Relaxed point defects in Ag3SbS4 (Pmn21)

Each is one defect in a periodic cell, named by the atoms that it adds and removes. Nearby atoms may have rearranged, and its site needn't be the most stable one. Unless it was free, the lattice is the bulk crystal's, which may come from another functional.

One interstitial N atom (Ag18NS24Sb6, charge +1), loosely relaxed in r2SCAN:
49
Lattice="0 7.1066 -6.7604 8.0638 0 -6.7604 -8.0638 -7.1066 -6.7604" pbc="T T T"
Sb -0.103 -1.368 -17.092
Ag 2.304 2.511 -17.113
N -0.221 0.666 -16.509
S 0.873 1.191 -15.495
Ag -2.067 -2.337 -13.793
Ag 1.941 -2.319 -13.755
Ag 5.912 4.734 -13.786
Ag -0.019 -6.072 -13.588
Sb -4.061 1.206 -13.647
Sb 4.051 1.242 -13.642
Ag 0.119 1.33 -13.028
S -2.081 -4.721 -12.862
S -2.143 2.447 -12.935
S -3.993 -0.986 -12.781
S 2.258 2.597 -12.782
S -0.063 -1.186 -12.666
Ag -1.807 2.281 -10.451
Ag -6.131 -4.836 -10.383
Ag 6.08 2.206 -10.385
Ag -1.907 -5.038 -10.335
Sb -0.062 -1.291 -10.283
Ag 4.084 -0.975 -10.283
Ag 1.774 2.245 -10.299
Ag -4.066 -1.138 -10.204
Ag 3.928 6.042 -10.233
S -1.957 -2.524 -9.575
S -6.179 -2.391 -9.504
S 1.963 -2.262 -9.483
S -2 4.699 -9.541
S 1.887 4.687 -9.495
S 5.995 4.656 -9.55
S -4.056 -5.798 -9.255
S -0.1 0.879 -9.317
S -3.902 1.263 -9.296
S 3.966 1.346 -9.265
Ag -2.192 -2.257 -7.086
Ag 2.003 -2.078 -6.976
Ag 2.068 4.881 -6.985
Sb 4.039 1.265 -6.893
Ag 0.105 1.041 -6.704
S -6 -4.737 -6.078
S -4.116 -0.976 -6.075
S -2.043 2.336 -6.149
S 2.112 2.445 -6.123
S 4.064 -0.939 -6.03
S -0.119 -1.346 -5.875
S -0.079 5.753 -5.943
Sb -0.042 -1.26 -3.5
S -0.021 0.952 -2.647

One interstitial N atom (Ag18NS24Sb6, charge -2, atomic moments summing to 0.7 μB), loosely relaxed in r2SCAN:
49
Lattice="0 7.1066 -6.7604 8.0638 0 -6.7604 -8.0638 -7.1066 -6.7604" pbc="T T T"
Sb 0.04 -1.354 -17.063
Ag 2.347 2.361 -16.906
S 0.197 0.87 -16.283
Ag -1.898 -2.1 -13.884
Ag 1.828 -2.054 -13.839
Ag 0.11 1.666 -13.832
Ag 5.95 4.733 -13.668
Ag -0.195 -6.123 -13.625
Sb -4.294 1.263 -13.581
Sb 4.073 1.273 -13.638
S -3.961 -1.044 -12.861
S -2.177 2.34 -12.945
S 2.256 2.638 -12.896
S -0.05 -0.683 -12.783
S 3.889 -0.918 -12.738
S -1.441 -4.226 -12.374
S 1.386 -4.207 -12.423
N -0.016 -3.603 -11.692
Sb -0.015 -1.535 -10.531
Ag -1.768 2.189 -10.471
Ag -5.974 -5.05 -10.416
Ag -4.045 -1.27 -10.351
Ag 1.825 2.139 -10.418
Ag 6.019 2.14 -10.366
Ag 3.932 5.884 -10.348
Ag 4.086 -1.036 -10.147
Ag -1.928 -4.858 -9.842
S 6.124 4.635 -9.584
S -6.117 -2.573 -9.519
S -0.01 0.715 -9.518
S -1.964 4.619 -9.463
S 1.904 4.582 -9.466
S -1.951 -2.364 -9.361
S 1.981 -2.333 -9.428
S -3.993 -6.042 -9.241
S -3.836 1.097 -9.246
S 3.942 1.315 -9.241
Ag 1.962 -1.923 -6.97
Ag 0.073 0.837 -7.043
Ag 2.183 4.636 -6.894
Ag -2.328 -2.363 -6.814
Sb 4.189 1.449 -6.815
S 4.072 -0.892 -6.11
S 1.974 2.231 -6.147
S -1.969 2.271 -6.135
S 0.041 5.769 -5.924
S -0.162 -1.381 -5.798
Sb -0.017 -1.338 -3.433
S -0.02 0.902 -2.616

One interstitial N atom (Ag18NS24Sb6, atomic moments summing to 0.7 μB), loosely relaxed in r2SCAN:
49
Lattice="0 7.1066 -6.7604 8.0638 0 -6.7604 -8.0638 -7.1066 -6.7604" pbc="T T T"
N 0.252 -0.986 -18.877
Ag 2.043 2.354 -17.101
Sb 0.132 -1.056 -16.839
S -1.807 -2.303 -16.256
S 0.002 1.155 -16.08
Ag 5.668 4.709 -14.246
Ag -2.151 -2.405 -13.721
Sb -4.045 1.356 -13.672
Sb 3.962 1.226 -13.617
Ag 2.018 -2.261 -13.513
Ag -0.055 1.084 -13.484
Ag -0.014 -6.217 -13.414
S -2.015 -4.76 -12.896
S 2.03 2.402 -12.867
S -2.112 2.492 -12.895
S 5.822 2.418 -12.809
S -3.924 -0.829 -12.711
S -0.094 -1.268 -12.561
Ag -2.028 -4.8 -10.407
Ag 2.193 1.955 -10.381
Ag -1.853 2.209 -10.386
Ag -6.294 -4.646 -10.313
Ag 6.265 2.343 -10.271
Sb 0.017 -1.244 -10.187
Ag 4.076 6.036 -10.186
Ag -3.997 -1.053 -10.121
Ag 3.943 -0.882 -10.14
S 1.966 4.523 -9.739
S -1.924 -2.375 -9.428
S 1.971 -2.35 -9.404
S -4.115 -5.755 -9.296
S -6.046 -2.279 -9.296
S 0.054 0.975 -9.345
S -3.981 1.343 -9.235
S 4.215 1.375 -9.087
Ag 2.861 5.035 -7.567
Ag -1.93 -2.148 -6.912
Ag 2.331 -2.214 -6.843
Ag 0.024 1.318 -6.764
Sb 3.905 1.303 -6.66
S -6.041 -4.735 -6.098
S -0.087 4.735 -6.086
S 0.171 -1.077 -5.952
S -4.008 -0.975 -5.989
S 4.382 -0.99 -5.989
S 1.434 3.302 -5.984
Sb 0.082 -1.229 -3.579
S -1.953 -2.379 -3.126
S 0.054 0.889 -2.515
